Relaxed point defects in La3BiO4Se3 (Amm2)

Each is one defect in a periodic cell, named by the atoms that it adds and removes. Nearby atoms may have rearranged, and its site needn't be the most stable one. Unless it was free, the lattice is the bulk crystal's, which may come from another functional.

One interstitial Bi atom (Bi6La15O20Se15, charge +1), loosely relaxed in r2SCAN:
56
Lattice="-8.4951 -2.0346 6.6335 -8.4951 -2.0346 -6.6335 8.4951 -8.1382 0" pbc="T T T"
Se -5.619 -4.451 -4.87
Se -2.984 -8.16 -4.789
Se -8.442 -4.05 -4.162
Se 0.064 -8.149 -4.143
La -6.57 -10.1 -2.537
La -1.919 -10.1 -2.537
La -10.423 -6.178 -2.538
La -6.485 -6.119 -2.462
La -1.986 -6.114 -2.451
La 1.984 -6.094 -2.454
La -2.023 -2.057 -2.398
La -6.472 -2.018 -2.4
O -4.239 -9.912 -1.701
O -4.241 -6.031 -1.573
O -4.248 -2.037 -1.48
Bi -12.743 -4.07 -1.296
O -10.425 -4.063 -1.298
O -8.515 -10.155 -1.156
O 0.043 -10.146 -1.156
O -10.567 -8.158 -1.234
O 6.378 -8.152 -1.224
O -6.422 -8.121 -1.234
O -2.047 -8.117 -1.239
O 2.115 -8.137 -1.197
O -8.477 -6.128 -1.156
O -6.38 -4.06 -1.225
O -2.116 -4.073 -1.191
O 2.046 -4.094 -1.236
O -0.043 -2.065 -1.153
O 0 -6.106 -1.121
Bi -4.245 -8.072 -0.406
Bi 4.245 -8.12 -0.268
Bi -4.247 -4.089 -0.264
La -8.494 -8.142 0.02
La 0.002 -8.133 0.028
La -8.467 -4.077 -0.026
La 0 -4.08 0.031
Bi -12.74 -4.071 1.67
Se -5.545 -9.763 1.761
Se -2.859 -9.801 1.758
Se -11.435 -6.512 1.761
Se -5.517 -6.091 1.841
Se -3.039 -6.077 1.863
Se 3.034 -6.131 1.857
Se -5.502 -2.032 1.876
Se -2.993 -2.031 1.876
Se -8.565 -6.105 2.488
Se -0.002 -6.112 2.493
Se -8.551 -2.061 2.468
La -6.577 -4.148 4.096
La -2.012 -8.126 4.175
O -4.259 -4.336 4.937
O -4.256 -8.212 5.058
O -6.566 -2.044 5.332
Bi -4.249 -6.174 6.23
La -0.029 -10.169 6.608

One interstitial Bi atom (Bi6La15O20Se15, charge +3), relaxed in r2SCAN:
56
Lattice="-8.4951 -2.0346 6.6335 -8.4951 -2.0346 -6.6335 8.4951 -8.1382 0" pbc="T T T"
Se -2.427 -8.2 -4.91
Se -5.393 -4.125 -4.678
Se -4.875 -8.023 -4.396
Se 0.287 -8.132 -4.227
Se -8.229 -4.097 -4.206
La -2.23 -6.056 -2.611
La -2.297 -10.231 -2.542
La -10.637 -6.101 -2.501
La 1.928 -6.128 -2.413
La -6.578 -6.047 -2.388
La -6.588 -1.988 -2.405
La -6.528 -10.175 -2.113
O -4.259 -1.897 -1.611
O -2.468 -8.109 -1.468
O -4.387 -6.004 -1.438
O -2.267 -4.045 -1.367
O -4.355 -10.2 -1.313
O -10.776 -4.097 -1.303
O -0.284 -10.124 -1.218
O -8.641 -6.065 -1.183
O -0.26 -6.141 -1.225
O -0.088 -2.092 -1.204
O -8.596 -10.157 -1.084
O 2.04 -4.165 -1.102
O -6.502 -3.967 -1.116
O -6.511 -8.07 -1.046
O 1.928 -8.128 -1.002
O -14.952 -4.132 -1.045
Bi 4.593 -8.141 -0.523
Bi -4.319 -4.086 -0.302
Bi -4.453 -8.079 -0.163
Bi -12.806 -4.099 -0.158
La -0.715 -8.13 -0.083
La -0.207 -4.111 -0.04
La -8.708 -4.023 -0.025
La -0.073 -0.062 0.035
La -8.723 -8.086 0.054
Bi 2.105 -8.1 1.243
Se -2.799 -10.137 1.737
Se -11.324 -6.148 1.685
Se -2.871 -6.043 1.71
Se -2.5 -2.033 1.717
Se -5.347 -10.155 1.95
Se -5.423 -6.063 1.951
Se -4.933 -2.149 2.216
Se 0.238 -6.156 2.472
Se -8.292 -6.073 2.476
Se -8.199 -1.976 2.479
La -1.985 -8.069 4.026
La -10.513 -4.139 3.983
La -6.517 -4.125 4.246
O -4.235 -8.272 5.035
O -2.012 -10.191 5.188
O -4.328 -4.144 5.199
O -2.217 -6.111 5.301
Bi -4.299 -6.072 6.353

One interstitial Bi atom (Bi6La15O20Se15, charge +5), loosely relaxed in r2SCAN:
56
Lattice="-8.4951 -2.0346 6.6335 -8.4951 -2.0346 -6.6335 8.4951 -8.1382 0" pbc="T T T"
Se -2.742 -8.044 -4.797
Se -5.784 -4.066 -4.829
Se -5.217 -8.046 -4.674
Se 0.367 -8.183 -4.219
Se -8.606 -4.023 -4.224
La -6.604 -9.992 -2.502
La -1.847 -10.004 -2.475
La -10.392 -6.29 -2.502
La -6.429 -6.125 -2.423
La -2.039 -6.113 -2.376
La 2.032 -6.099 -2.377
Bi -12.739 -4.067 -2.422
La -6.357 -2.024 -2.305
La -2.145 -2.046 -2.306
O -4.217 -10.01 -1.743
O -4.251 -6.136 -1.4
O -10.611 -4.073 -1.383
O -4.25 -2.038 -1.276
O -8.524 -10.151 -1.175
O -10.595 -8.156 -1.164
O -6.401 -8.13 -1.16
O 6.356 -8.101 -1.207
O -8.474 -6.133 -1.173
O -0.002 -6.105 -1.151
O -6.363 -4.111 -1.204
O 0.064 -10.136 -1.146
O -2.064 -8.108 -1.146
O 2.184 -8.085 -1.101
O -2.188 -4.125 -1.104
O 2.062 -4.101 -1.145
O -0.068 -2.074 -1.147
Bi -4.228 -8.168 -0.303
Bi 4.267 -8.03 -0.174
Bi -4.274 -4.177 -0.174
La -8.541 -4.082 -0.078
La -8.5 -8.144 0.053
La 0.047 -8.106 0.068
La -0.053 -4.105 0.066
Bi -12.751 -4.082 0.655
Se -2.71 -10.181 1.796
Se -5.75 -6.2 1.837
Se -6.042 -2.031 1.77
Se -2.452 -2.04 1.773
Se -5.52 -10.142 2.034
Se -3.276 -6.2 1.958
Se -11.409 -6.141 2.016
Se -8.844 -6.067 2.417
Se -8.377 -2.093 2.408
Se -0.003 -6.107 2.477
La -2.071 -8.122 4.205
La -6.643 -4.232 4.169
O -4.278 -4.227 4.905
O -4.249 -8.11 5.233
O -6.381 -2.029 5.264
Bi -4.271 -6.08 6.335
La -8.461 -2.027 6.561

One interstitial Bi atom (Bi6La15O20Se15, charge -1), loosely relaxed in r2SCAN:
56
Lattice="-8.4951 -2.0346 6.6335 -8.4951 -2.0346 -6.6335 8.4951 -8.1382 0" pbc="T T T"
Se -2.277 -7.845 -5.122
Se -5.543 -4.035 -4.719
Se 0.595 -8.17 -4.227
Se -8.445 -4.074 -4.028
La -2.056 -6.111 -2.456
La -1.966 -2.119 -2.499
La -10.573 -6.114 -2.43
La -6.52 -6.118 -2.42
La 1.939 -6.02 -2.447
La -6.527 -2.14 -2.441
La -2.008 -10.267 -2.341
La -6.496 -10.22 -2.341
O -4.244 -2.368 -1.636
O -4.266 -6.129 -1.518
O -4.255 -10.217 -1.4
O -2.142 -8.165 -1.256
O -8.489 -10.169 -1.151
O -6.373 -8.172 -1.197
O 1.928 -8.151 -1.192
O -10.601 -8.109 -1.2
O -2.103 -4.125 -1.166
O 2.059 -4.037 -1.2
Bi 4.211 -8.179 -1.055
O -8.516 -6.117 -1.104
O -0.073 -6.113 -1.142
O -10.607 -4.09 -1.137
O -6.446 -4.125 -1.137
O -14.914 -4.049 -1.072
O -8.535 -2.07 -1.09
O -0.014 -2.062 -1.106
Bi -4.248 -4.153 -0.284
Bi -4.237 -8.191 -0.188
Bi -12.753 -4.102 -0.159
La -8.533 -8.145 0.034
La 8.416 -8.149 0.046
La -0.049 -8.133 0.054
La -8.511 -4.107 0.095
La -0.013 -4.088 0.063
Se 2.454 -5.668 1.522
Se -2.617 -10.136 1.718
Se -5.721 -6.144 1.822
Se -2.875 -2.161 1.772
Bi 4.258 -7.616 1.851
Se -11.55 -6.103 1.916
Se -5.49 -2.19 1.928
Se -3.211 -6.139 1.972
Se -5.29 -10.149 2.068
Se -8.175 -2.051 2.52
Se -8.631 -6.146 2.578
Se -0.373 -6.129 2.562
La -2.002 -8.093 4.14
La -6.451 -4.074 4.251
O -4.266 -7.966 5.067
O -4.266 -3.947 5.165
O -1.965 -10.198 5.294
Bi -4.237 -6.174 6.46

One interstitial Bi atom (Bi6La15O20Se15, charge -3), relaxed in r2SCAN:
56
Lattice="-8.4951 -2.0346 6.6335 -8.4951 -2.0346 -6.6335 8.4951 -8.1382 0" pbc="T T T"
Se -5.449 -3.978 -4.783
Se -3.223 -8.115 -4.738
Se -0.524 -8.118 -4.358
Se -8.362 -4.068 -4.195
La -2.037 -10.188 -2.566
La -10.592 -6.149 -2.577
La -6.488 -6.083 -2.557
La -2.088 -6.032 -2.577
La 2.005 -6.07 -2.403
La -6.415 -2.071 -2.437
La -2.053 -2.06 -2.434
O -4.335 -10.162 -1.781
O -4.294 -5.922 -1.684
O -10.578 -4.138 -1.477
O -6.456 -8.112 -1.395
O -2.132 -8.047 -1.437
O -4.253 -2.246 -1.374
O -8.463 -2.034 -1.344
O -8.494 -10.161 -1.198
O -10.605 -8.157 -1.173
O 6.422 -8.128 -1.175
O -8.532 -6.088 -1.245
O -0.047 -6.1 -1.207
O -6.436 -4.081 -1.179
O -2.101 -4.076 -1.201
O 2.035 -4.062 -1.202
O -0.025 -2.065 -1.18
O 1.965 -8.149 -1.134
Bi -4.231 -8.285 -0.374
Bi 4.144 -8.086 -0.346
Bi -4.299 -4.155 -0.267
Bi -12.785 -3.842 -0.338
La -8.488 -8.078 -0.089
La -8.63 -4.038 -0.089
La -0.152 -8.17 -0.049
La -0.026 -4.098 0
Se -2.381 -10.156 0.781
Bi -6.044 -10.16 1.464
Se 2.653 -6.085 1.656
Se -2.803 -2.043 1.747
Se -5.65 -6.182 1.821
Se -11.448 -5.95 1.804
Se -3.159 -6.28 1.866
Se -5.302 -2.034 1.889
Se -0.282 -6.166 2.494
Se -8.542 -6.087 2.49
Se -8.279 -2.072 2.519
Se -4.183 -10.167 3.343
La 1.934 -8.118 3.989
La -6.469 -4.079 4.101
La -2.062 -8.122 4.184
O -4.277 -4.309 4.916
O -4.287 -7.942 5.256
O -6.433 -2.033 5.319
Bi -4.276 -6.029 6.372
La -8.485 -2.064 6.57

One interstitial Bi atom (Bi6La15O20Se15, charge -2, atomic moments summing to 0.7 μB), loosely relaxed in r2SCAN:
56
Lattice="-8.4951 -2.0346 6.6335 -8.4951 -2.0346 -6.6335 8.4951 -8.1382 0" pbc="T T T"
Se -3.105 -8.105 -4.795
Se -5.424 -3.989 -4.744
Se -0.226 -8.108 -4.232
Se -8.32 -4.055 -4.197
La -2.053 -10.189 -2.608
La -10.571 -6.163 -2.623
La -2.086 -6.02 -2.598
La -6.504 -6.081 -2.527
La -2.106 -2.034 -2.49
La 1.976 -6.074 -2.363
La -6.468 -2.059 -2.414
O -4.32 -10.172 -1.764
O -4.291 -5.957 -1.659
O -2.174 -8.069 -1.468
O -10.645 -4.139 -1.494
O -4.284 -2.219 -1.366
O -6.477 -8.113 -1.344
O -2.145 -4.052 -1.263
O -8.529 -2.047 -1.329
O -8.541 -10.171 -1.188
O -10.63 -8.147 -1.246
O 6.368 -8.133 -1.226
O -8.571 -6.085 -1.247
O -0.098 -6.087 -1.188
O -6.458 -4.075 -1.157
O 2.019 -4.048 -1.163
O -0.073 -2.048 -1.222
O 1.917 -8.148 -1.049
Bi -4.215 -8.227 -0.417
Bi -12.724 -3.983 -0.422
Bi 4.121 -8.125 -0.331
Bi -4.312 -4.137 -0.268
La -8.53 -8.083 -0.09
La -8.666 -4.038 -0.078
La -0.216 -8.179 -0.038
La -0.098 -4.065 -0.024
Se -2.45 -10.188 0.881
Bi -5.985 -10.189 1.371
Se -2.788 -2.047 1.709
Se -3.062 -6.262 1.805
Se 2.855 -6.086 1.794
Se -11.416 -5.962 1.751
Se -5.557 -6.2 1.877
Se -5.309 -2.04 1.913
Se -8.462 -6.095 2.471
Se -0.104 -6.139 2.463
Se -8.228 -2.053 2.452
Se -4.331 -10.147 3.376
La 1.939 -8.132 4.041
La -6.497 -4.081 4.105
La -2.099 -8.133 4.162
O -4.273 -4.223 4.953
O -4.302 -7.947 5.273
O -6.452 -2.049 5.339
Bi -4.279 -6.021 6.361
La -8.539 -2.073 6.559

One interstitial Bi atom (Bi6La15O20Se15, charge -4, atomic moments summing to 0.7 μB), loosely relaxed in r2SCAN:
56
Lattice="-8.4951 -2.0346 6.6335 -8.4951 -2.0346 -6.6335 8.4951 -8.1382 0" pbc="T T T"
Se -5.457 -3.955 -4.801
Se -3.357 -8.092 -4.674
Se -0.659 -8.125 -4.421
Se -8.386 -4.065 -4.194
La -10.593 -6.131 -2.553
La -6.468 -6.066 -2.562
La -2.043 -10.182 -2.541
La -2.083 -6.038 -2.544
La 2.048 -6.098 -2.418
La -6.397 -2.062 -2.449
La -2.014 -2.064 -2.393
O -4.335 -10.164 -1.759
O -4.288 -5.843 -1.712
O -6.447 -8.099 -1.458
O -2.098 -8.052 -1.417
O -10.555 -4.122 -1.449
O -4.234 -2.276 -1.363
O -8.5 -10.161 -1.302
O -8.519 -6.088 -1.253
O -8.459 -2.031 -1.35
O -10.604 -8.167 -1.171
O 1.969 -8.161 -1.162
O -0.011 -6.104 -1.222
O -6.436 -4.061 -1.177
O -2.06 -4.076 -1.152
O 2.074 -4.075 -1.236
O 0.035 -2.075 -1.175
O 6.507 -8.142 -1.072
Bi 4.22 -8.12 -0.425
Bi -4.264 -8.347 -0.305
Bi -4.29 -4.161 -0.253
Bi -12.845 -3.809 -0.271
La -0.127 -8.171 -0.062
La -8.46 -8.102 -0.125
La -8.62 -4.034 -0.101
La 0.041 -4.106 -0.006
Se -2.39 -10.119 0.828
Bi -6.172 -10.144 1.386
Se 2.531 -6.029 1.63
Se -5.704 -6.169 1.779
Se -11.452 -5.947 1.834
Se -2.84 -2.038 1.782
Se -3.202 -6.271 1.901
Se -5.322 -2.046 1.899
Se -0.377 -6.166 2.453
Se -8.592 -6.097 2.482
Se -8.281 -2.096 2.518
Se -4.151 -10.21 3.432
La 1.948 -8.106 3.965
La -6.443 -4.099 4.08
La -2.061 -8.161 4.176
O -4.265 -4.3 4.93
O -4.268 -7.94 5.266
O -6.38 -2.044 5.264
Bi -4.252 -6.038 6.375
La -8.405 -2.046 6.567

One interstitial O atom (Bi5La15O21Se15, charge -2), loosely relaxed in r2SCAN:
56
Lattice="-8.4951 -2.0346 6.6335 -8.4951 -2.0346 -6.6335 8.4951 -8.1382 0" pbc="T T T"
Se -2.912 -8.141 -4.972
Se -5.461 -4.252 -4.714
Se -8.474 -4.086 -4.154
Se -0.016 -8.172 -4.121
La 1.983 -6.116 -2.573
O -4.805 -8.143 -2.455
La -10.515 -6.084 -2.528
La -6.496 -2.122 -2.513
La -2.022 -2.073 -2.503
La -2.102 -10.162 -2.44
La -6.38 -10.012 -2.377
La -6.388 -6.28 -2.37
La -2.101 -6.138 -2.422
O -4.265 -2.108 -1.589
O -4.223 -10.397 -1.337
O 2.093 -8.175 -1.301
O 6.386 -8.158 -1.304
O -4.215 -5.893 -1.335
O 2.09 -4.062 -1.303
O -8.556 -10.174 -1.187
O -2.073 -8.152 -1.185
O -8.559 -6.123 -1.169
O -0.003 -6.118 -1.194
O -10.605 -4.093 -1.205
O -6.401 -4.102 -1.162
O -2.078 -4.061 -1.182
O -14.904 -4.05 -1.162
O -8.515 -2.062 -1.186
O 0.003 -2.031 -1.174
O -6.651 -8.141 -0.753
Bi -4.33 -8.149 -0.396
Bi 4.211 -8.104 -0.392
Bi -12.766 -4.15 -0.24
Bi -4.264 -4.004 -0.231
La 0.03 -8.16 -0.038
La -8.521 -4.109 -0.029
La 0.017 -4.076 -0.032
La -8.737 -8.155 0.072
Se 3.047 -6.121 1.469
Se -5.427 -10.269 1.926
Se -2.95 -10.249 1.89
Se -11.456 -6.222 1.884
Se -2.901 -6.052 1.857
Se -5.375 -6.033 1.938
Se -5.485 -1.88 1.914
Se -2.984 -1.927 1.87
Se -8.462 -6.094 2.514
Se 0.085 -6.114 2.482
Se -8.464 -2.035 2.472
La -1.989 -8.153 4.059
La -6.483 -3.997 4.122
O -4.262 -8.159 4.965
O -4.273 -4.008 5.048
O -2.184 -6.111 5.282
Bi -4.309 -6.16 6.237
La -0.051 -10.149 6.593

One interstitial O atom (Bi5La15O21Se15, charge -4), loosely relaxed in r2SCAN:
56
Lattice="-8.4951 -2.0346 6.6335 -8.4951 -2.0346 -6.6335 8.4951 -8.1382 0" pbc="T T T"
Se -3.035 -7.919 -4.874
Se -5.204 -3.984 -4.626
Se -0.327 -8.132 -4.202
Se -8.029 -4.046 -4.151
La -2.251 -10.168 -2.613
La -6.251 -10.148 -2.59
La -10.458 -6.123 -2.525
La -6.392 -6.095 -2.506
La -2.032 -6.059 -2.484
La 2.084 -6.125 -2.394
La -6.439 -1.981 -2.406
La -2.098 -1.965 -2.335
O -4.217 -6.197 -1.55
O -4.279 -2.187 -1.48
O -6.305 -8.14 -1.258
O 1.944 -8.12 -1.262
O -14.8 -4.065 -1.331
O -10.661 -4.063 -1.325
O -2.07 -4.097 -1.275
O -8.414 -10.162 -1.163
O -4.235 -10.128 -1.194
O -2.161 -8.162 -1.238
O -10.515 -8.068 -1.204
O -8.465 -6.092 -1.205
O -6.391 -4.128 -1.227
O 2.085 -3.971 -1.204
O -8.567 -2.064 -1.243
O 0.062 -2.012 -1.215
O 6.523 -8.104 -1.123
O -0.03 -6.088 -1.144
Bi -12.719 -4.081 -0.262
Bi -4.218 -8.086 -0.213
Bi -4.286 -3.978 -0.2
La -0.02 -8.186 -0.057
La -8.497 -4.033 -0.057
La -8.432 -12.19 -0.027
La -8.409 -8.151 -0.042
La -0.027 -4.04 -0.008
Bi 4.24 -8.546 0.727
Se -6.181 -2.255 1.386
Se -2.396 -2.296 1.401
Se 2.872 -5.911 1.636
Se -5.928 -10.17 1.772
Se -11.174 -5.995 1.774
Se -5.393 -6.127 1.939
Se -2.884 -6.144 1.88
Se -3.376 -10.196 2.082
Se -0.575 -10.202 2.413
Se -8.269 -6.142 2.48
Se 0.008 -6.146 2.545
O 4.221 -8.468 2.886
La -6.477 -4.065 4.089
La -2.051 -8.167 4.268
O -4.244 -7.767 4.963
O -4.22 -4.034 5.002
Bi -4.232 -6.032 6.277

One interstitial O atom (Bi5La15O21Se15, charge -3, atomic moments summing to 0.7 μB), loosely relaxed in r2SCAN:
56
Lattice="-8.4951 -2.0346 6.6335 -8.4951 -2.0346 -6.6335 8.4951 -8.1382 0" pbc="T T T"
Se -2.621 -8.154 -5.125
Se -5.504 -4.223 -4.716
Se 0.261 -8.192 -4.143
Se -8.442 -4.102 -4.118
O -4.815 -8.118 -2.566
La -2.047 -10.17 -2.464
La -10.564 -6.087 -2.488
La -2.093 -6.128 -2.462
La 2.005 -6.103 -2.54
La -6.436 -2.12 -2.481
La -2.045 -2.073 -2.457
La -6.404 -10.01 -2.436
La -6.416 -6.278 -2.401
O -4.243 -2.21 -1.582
O -4.211 -10.371 -1.394
O -4.225 -5.892 -1.387
O 2.126 -8.19 -1.286
O 6.37 -8.162 -1.299
O 2.109 -4.043 -1.308
O -8.56 -10.175 -1.212
O -2.061 -8.146 -1.247
O -0.018 -6.121 -1.241
O -10.588 -4.063 -1.211
O -6.412 -4.126 -1.157
O -2.065 -4.101 -1.158
O -8.497 -2.047 -1.177
O -8.566 -6.13 -1.147
O -14.904 -4.01 -1.141
O 0.004 -2.031 -1.15
O -6.645 -8.181 -0.821
Bi -4.323 -8.161 -0.497
Bi 4.195 -7.987 -0.235
Bi -12.779 -4.111 -0.247
Bi -4.249 -4.032 -0.23
La 0.069 -8.133 -0.035
La 8.409 -8.102 -0.029
La -8.516 -4.104 -0.021
La 0.065 -4.095 -0.024
La -8.732 -8.17 0.073
Se 2.505 -6.166 1.295
Se -2.749 -10.231 1.838
Se -2.871 -1.957 1.846
Se -11.5 -6.197 1.889
Se -5.59 -6.06 1.892
Se -3.113 -6.076 1.942
Se -5.374 -1.889 1.946
Se -5.25 -10.24 1.994
Se -8.568 -6.105 2.542
Se -0.205 -6.1 2.536
Se -8.324 -1.997 2.482
La -2.02 -8.162 4.091
La -6.461 -4 4.157
O -4.266 -8.149 5.045
O -4.28 -3.94 5.065
O -2.225 -6.108 5.349
Bi -4.296 -6.256 6.386

One interstitial Se atom (Bi5La15O20Se16, charge +2), loosely relaxed in r2SCAN:
56
Lattice="-8.4951 -2.0346 6.6335 -8.4951 -2.0346 -6.6335 8.4951 -8.1382 0" pbc="T T T"
Se -2.76 -8.178 -4.858
Se -5.196 -7.896 -4.715
Se -5.363 -4.212 -4.715
Se 0.054 -8.167 -4.154
Se -8.383 -4.147 -4.169
La -2.104 -6.093 -2.566
La 1.971 -6.083 -2.572
La -6.518 -2.062 -2.556
La -2.069 -2.062 -2.571
La -2.129 -10.198 -2.483
La -10.567 -6.074 -2.515
La -6.537 -6.127 -2.37
La -6.509 -10.187 -1.929
O -4.289 -2.014 -1.598
O -4.298 -6.087 -1.477
O 2.065 -8.14 -1.355
O 6.295 -8.149 -1.358
O -4.242 -10.194 -1.35
O -2.252 -8.114 -1.33
O -0.083 -6.079 -1.276
O -2.194 -4.073 -1.322
O -8.578 -2.059 -1.256
O -8.595 -6.092 -1.166
O -10.672 -4.089 -1.244
O -6.428 -4.054 -1.19
O 2.056 -4.076 -1.209
O -0.116 -2.05 -1.188
O -8.658 -10.176 -1.008
O -6.474 -8.063 -0.973
O -14.981 -4.158 -0.951
Bi 4.216 -8.134 -0.521
Bi -4.286 -4.096 -0.338
Bi -4.24 -8.067 -0.185
La -0.148 -8.135 -0.224
Bi -12.727 -4.129 -0.18
La -0.113 -4.083 -0.06
La -8.57 -4.05 -0.026
La -8.714 -8.085 0.071
La -0.222 -0.061 0.063
Se -2.842 -10.153 1.779
Se -11.368 -6.143 1.771
Se -2.913 -6.045 1.779
Se -2.711 -1.984 1.768
Se -5.33 -10.192 1.89
Se 2.054 -8.071 1.868
Se -5.412 -6 1.936
Se -5.166 -2.17 1.968
Se 0.176 -10.091 2.471
Se 0.145 -6.218 2.454
Se -8.396 -6.024 2.478
La -2.022 -8.12 4.085
La -6.538 -4.032 4.24
O -4.285 -8.158 5.019
O -4.287 -4.054 5.124
O -2.18 -6.085 5.294
Bi -4.307 -6.073 6.243

One interstitial Se atom (Bi5La15O20Se16, charge +4), loosely relaxed in r2SCAN:
56
Lattice="-8.4951 -2.0346 6.6335 -8.4951 -2.0346 -6.6335 8.4951 -8.1382 0" pbc="T T T"
Se -6.22 -4.13 -4.915
Se -0.567 -8.102 -4.177
Se -8.534 -4.018 -4.223
Se -3.031 -8.003 -3.973
La -6.475 -10.13 -2.486
La 2.167 -6.159 -2.478
La -10.505 -6.028 -2.545
La -6.51 -2.133 -2.53
La -1.901 -2.11 -2.498
La -6.406 -6.125 -2.421
La -2.009 -10.217 -2.269
La -1.909 -5.999 -2.157
O -4.221 -2.311 -1.762
O -4.255 -10.187 -1.414
O 2.08 -8.277 -1.36
O -4.206 -6.055 -1.402
O 6.467 -8.291 -1.264
O -6.358 -8.132 -1.25
O -10.771 -8.031 -1.295
O -14.856 -4.01 -1.288
O -8.53 -10.152 -1.209
O -8.482 -6.116 -1.227
O -6.381 -4.107 -1.224
O 0.157 -2.061 -1.246
O 0.183 -6.082 -1.116
O -10.592 -4.083 -1.129
O -8.452 -2.091 -1.144
O -2.066 -8.139 -1.017
O -1.984 -4.011 -1.03
Bi 4.249 -8.531 -0.552
Bi -4.224 -4.091 -0.264
Bi -12.793 -3.927 -0.274
Bi -4.217 -8.121 -0.175
Bi -12.69 -7.537 -0.231
La -8.539 -8.128 -0.089
La 0.156 -8.177 0.032
La -8.458 -4.115 0.024
La 0.288 -4.036 0.006
Se 4.846 -6.07 0.471
Se 2.245 -6.112 1.634
Se -5.832 -10.219 1.734
Se -10.736 -6.252 1.819
Se -5.607 -6.108 1.777
Se -3.16 -6.093 1.918
Se -5.506 -1.952 1.861
Se -3.047 -1.879 1.879
Se -3.27 -10.228 1.963
Se -0.177 -10.2 2.431
Se -8.417 -6.186 2.494
Se -0.096 -6.087 2.502
La -6.404 -3.978 4.041
La -2.084 -8.203 4.136
O -4.23 -8.596 4.852
O -4.222 -3.825 4.961
O -6.055 -6.051 5.34
La -8.451 -2.047 6.54

One interstitial Se atom (Bi5La15O20Se16, charge -2), loosely relaxed in r2SCAN:
56
Lattice="-8.4951 -2.0346 6.6335 -8.4951 -2.0346 -6.6335 8.4951 -8.1382 0" pbc="T T T"
Se -3.119 -8.092 -4.81
Se -5.237 -4.01 -4.683
Se -0.184 -8.143 -4.12
Se -8.117 -4.067 -4.131
La -2.052 -10.152 -2.539
La -6.448 -6.062 -2.466
La -2.01 -6.117 -2.529
La 2.04 -6.087 -2.456
La -10.515 -6.04 -2.515
La -6.475 -1.984 -2.541
La -1.992 -2.023 -2.542
La -6.547 -10.074 -2.255
O -4.211 -6.223 -1.59
O -4.246 -2.014 -1.551
O -4.264 -10.138 -1.498
O 2.054 -8.108 -1.352
O -2.046 -4.076 -1.372
O -10.651 -4.014 -1.312
O -6.346 -4.045 -1.277
O -0.019 -10.166 -1.21
O -2.123 -8.168 -1.234
O -10.591 -8.033 -1.244
O -8.532 -6.033 -1.161
O -14.908 -4.053 -1.157
O -8.569 -10.116 -1.053
O -6.438 -8.052 -1.11
O -0.03 -6.086 -1.149
O 2.065 -4.057 -1.099
O -0.03 -2.02 -1.146
Bi 4.415 -8.23 -0.28
Bi -4.219 -8.078 -0.279
Bi -4.175 -3.99 -0.348
Bi -12.752 -4.014 -0.25
La 0.034 -8.124 -0.027
La -0.107 -4.052 0.034
La -8.457 -4.014 -0.008
La 8.381 -8.146 0.066
La -8.572 -8.048 0.054
Se -2.54 -1.888 1.334
Se -5.74 -10.171 1.732
Se 2.55 -8.906 1.684
Se -11.211 -6.054 1.743
Se -5.897 -3.119 1.666
Se -2.917 -6.035 1.787
Se -3.211 -10.141 1.942
Se -5.417 -6.172 1.89
Se 2.893 -5.935 1.855
Se -0.404 -10.142 2.468
Se -8.298 -6.098 2.525
Se 0.005 -6.045 2.57
La -2.04 -8.057 4.125
La -6.5 -4.1 4.322
O -4.233 -7.882 4.999
O -4.234 -4.039 5.121
O -2.045 -10.116 5.312
Bi -4.236 -6.073 6.327

One interstitial Se atom (Bi5La15O20Se16, charge -4), loosely relaxed in r2SCAN:
56
Lattice="-8.4951 -2.0346 6.6335 -8.4951 -2.0346 -6.6335 8.4951 -8.1382 0" pbc="T T T"
Se -3.083 -8.272 -4.727
Se -5.274 -4.089 -4.646
Se -0.163 -8.135 -4.131
Se -8.216 -4.083 -4.084
La -6.502 -1.985 -2.553
La -6.427 -6.131 -2.5
La -2.037 -6.125 -2.48
La 2.037 -6.012 -2.476
La -6.488 -10.168 -2.367
La -2.058 -10.168 -2.415
La -10.501 -6.034 -2.362
O -4.247 -1.999 -1.74
O -4.227 -6.295 -1.639
O 2.064 -8.047 -1.396
O -2.076 -4.09 -1.394
O -0.015 -10.134 -1.265
O -4.261 -9.914 -1.327
O -6.335 -4.098 -1.341
O 0.014 -2.004 -1.265
O -6.426 -8.135 -1.152
O -8.539 -10.133 -1.118
O -10.557 -8.064 -1.147
O -2.068 -8.147 -1.119
O -8.445 -6.075 -1.121
O -0.004 -6.067 -1.143
O 2.064 -3.988 -1.112
O -15.046 -4.051 -1.023
O -10.435 -4.023 -1.023
Bi -12.748 -4.037 -0.418
Bi -4.288 -3.805 -0.265
Bi 4.288 -8.375 -0.245
Bi -4.215 -8.039 -0.217
La -8.495 -8.103 0.031
La 0.121 -8.137 -0.027
La 8.328 -8.146 0.017
La -8.331 -3.991 0.015
La -0.123 -4.002 -0.025
Se -6.097 -2.017 0.975
Se -2.4 -1.975 0.976
Se -5.696 -10.081 1.83
Se -11.288 -6.118 1.831
Se 2.914 -6.236 1.875
Se -5.404 -5.911 1.903
Se -2.909 -5.889 1.878
Se -3.213 -10.078 1.98
Se -0.003 -6.077 2.54
Se -8.326 -6.05 2.504
Se -0.277 -10.093 2.553
Se -4.249 -1.995 3.511
La -2.07 -8.04 4.143
La -10.486 -4.043 4.076
La -6.441 -4.006 4.214
O -4.269 -7.833 4.966
O -2.154 -10.076 5.294
O -4.235 -4.252 5.312
Bi -4.28 -6.132 6.414
